Fr3HBrF (C2/m)

This crystal was derived from Fr3HCl2 (P-3m1; itself a constructed crystal) by replacing Cl by F, then replacing 50% of the F by Br in an ordered pattern.

How was it computed?
The DFT code relaxed the cell in HSE06, with the DFT code's soft PAW datasets, plane waves to 480 eV, Gaussian smearing of 0.02 eV. That geometry also served for the hybrid DD-r2SCANH+SOC. A copy was also relaxed with r2SCAN and PBEsol.

Computing times, on virtual CPUs of a shared AMD EPYC server
Method | k-points | One run
HSE06 | 6×6×6 | 72 s on 16 CPUs
PBEsol | 6×6×6 | 2.1 min on 2 CPUs
r2SCAN | 6×6×6 | 2.8 min on 2 CPUs
r2SCAN+SOC | 6×6×6 | 2.6 min on 16 CPUs
DD-r2SCANH+SOC | 3×3×3 | 7.1 min on 12 CPUs
One run is the wall time to compute the 12-atom cell from scratch, at fixed geometry with those k-points, plus any analysis of its bands, orbitals and charges, which differs between methods. One run of DD-r2SCANH+SOC leaves out the run for its permittivity.

An atom moved by 0.9 Å as the cell relaxed, so its bonds may not be those that it was built with. The formation energy's elemental references include the Br2 molecule. DD-r2SCANH is a dielectric-dependent global hybrid on r2SCAN, whose share of exact exchange is 1/ε∞. By the cell's electronic permittivity in r2SCAN, 1/ε∞ is 38.2%.

Where are the atoms?
data_Fr3HBrF
_symmetry_space_group_name_H-M 'C2/m'
_symmetry_Int_Tables_number 12
_cell_length_a 23.936
_cell_length_b 4.723
_cell_length_c 9.09
_cell_angle_alpha 90
_cell_angle_beta 109.88
_cell_angle_gamma 90
loop_
_atom_site_label
_atom_site_fract_x
_atom_site_fract_y
_atom_site_fract_z
H1 0.2499 0 0.3151
Br1 0.4042 0 0.0873
F1 0.0839 0 0.4327
Fr1 0 0 0
Fr2 0 0.5 0.5
Fr3 0.178 0 0.7544
Fr4 0.3409 0 0.6536

What does the calculation predict?
Band gap (eV): HSE06 gives 3.24, r2SCAN gives 2.81, DD-r2SCANH+SOC gives 4.90, PBEsol gives 2.26
Formation energy (eV/atom): HSE06 gives −1.475, r2SCAN gives −1.608, PBEsol gives −1.438
Volume per atom (Å³): HSE06 gives 40.27, r2SCAN gives 38.42, PBEsol gives 37.12
Harmonic-mean electron mass (m_e): HSE06 gives 0.476, r2SCAN gives 0.516, PBEsol gives 0.447

In HSE06 the gap is indirect. The machine-learned potential PET-MAD-S 1.6 has no result, as it relaxes the crystal to another structure.